Relaxed structures from a DFT study of an adlayer of Cp on Al/Co-terminated CoAl(110)

They can include metastable forms and reference structures, such as a clean host or a free molecule. Learned potentials proposed many of the starting structures, and made any amorphous part.

A slab (Al32C30Co32H30), relaxed in rev-vdW-DF2 with the first 32 atoms held:
124
Lattice="9.8332 0 0 -3.2777 9.2708 0 0 0 25" pbc="T T F"
Al 0 0 6
Co 2.458 0 6
Al 4.917 0 6
Co 7.375 0 6
Co -0.819 2.318 6
Al 1.639 2.318 6
Co 4.097 2.318 6
Al 6.555 2.318 6
Al -1.639 4.635 6
Co 0.819 4.635 6
Al 3.278 4.635 6
Co 5.736 4.635 6
Co -2.458 6.953 6
Al 0 6.953 6
Co 2.458 6.953 6
Al 4.917 6.953 6
Co 0.819 1.159 8.007
Al 3.278 1.159 8.007
Co 5.736 1.159 8.007
Al 8.194 1.159 8.007
Al 0 3.477 8.007
Co 2.458 3.477 8.007
Al 4.917 3.477 8.007
Co 7.375 3.477 8.007
Co -0.819 5.794 8.007
Al 1.639 5.794 8.007
Co 4.097 5.794 8.007
Al 6.555 5.794 8.007
Al -1.639 8.112 8.007
Co 0.819 8.112 8.007
Al 3.278 8.112 8.007
Co 5.736 8.112 8.007
Al 4.909 0.001 10.042
Co 7.371 0.012 9.994
Co 4.086 2.324 10.001
Al 6.56 2.325 10.016
Co 9.019 2.291 10.017
Al -1.623 4.619 10.01
Co 0.841 4.633 10.028
Al 3.269 4.646 10.024
Co 5.744 4.646 9.97
Co 2.443 6.944 10.023
Co -2.446 6.954 9.975
Al 0.018 6.955 10.019
Al 4.914 6.957 9.957
Co -0.823 9.267 10.025
Al 6.554 9.254 10.046
Al 1.634 2.313 10.063
Co -0.766 5.797 11.913
Co 5.618 7.979 11.939
Al 3.288 1.178 12.013
Co 5.796 1.201 12.016
Al -0.038 3.432 12.003
Co 7.363 3.427 12.032
Al 4.908 3.537 11.952
Al 6.661 5.76 11.972
Co 4.19 5.869 11.951
Al -1.65 8.084 12.021
Al 3.218 8.147 11.989
Co 0.8 1.052 12.136
Al 8.214 1.123 12.076
Co 2.5 3.5 12.063
Co 0.819 8.102 12.129
Al 1.709 5.76 12.21
H 4.301 5.853 13.614
H 0.116 7.628 13.604
H 5.287 1.376 13.653
H 2.059 3.17 13.678
C 5.123 6.72 13.679
H -2.644 8.208 13.945
C -2.239 9.237 13.922
C -0.014 0.981 14.016
C 6.28 1.798 14.032
C 6.56 3.252 13.994
H 5.627 3.858 14.023
C 2.04 4.293 14.036
H 8.783 0.608 14.113
H -0.215 4.699 14.122
H 6.977 5.473 14.148
C 0.806 8.336 14.249
H 3.608 8.237 14.352
C 6.267 6.229 14.474
H 3.707 1.217 14.582
C 0.758 4.704 14.627
C 4.546 7.737 14.57
H 2.148 6.739 14.924
C 3.472 0.224 15.02
C 0.348 1.874 15.129
H 4.029 4.09 15.11
C 2.983 4.389 15.149
C 1.593 7.641 15.145
C 1.947 0.161 15.157
C 6.77 1.302 15.242
C 7.294 3.518 15.243
H -0.225 2.742 15.408
H 6.667 0.299 15.618
H 7.659 4.479 15.595
C 6.343 6.89 15.676
C 5.266 7.832 15.738
C 1.416 1.408 15.79
H -1.547 8.558 15.807
C 7.368 2.359 15.975
C 0.943 5.015 15.965
C 2.316 4.8 16.289
C 4.093 0.114 16.386
C 1.597 8.281 16.441
H 7.092 6.732 16.451
H 0.169 5.375 16.643
H 5.079 8.499 16.577
H 1.866 1.878 16.665
H 7.826 2.255 16.958
H 3.906 0.823 17.191
H 2.772 4.953 17.267
H 2.157 7.919 17.303
H -1.382 4.578 18.391
H -0.263 7.034 18.406
C -1.896 5.524 18.552
C -1.315 6.799 18.563
C 6.552 5.679 18.842
H 5.823 4.872 18.915
C -2.346 7.757 18.862
C 6.285 7.062 19.035
H -2.202 8.833 18.956
H 5.319 7.495 19.287
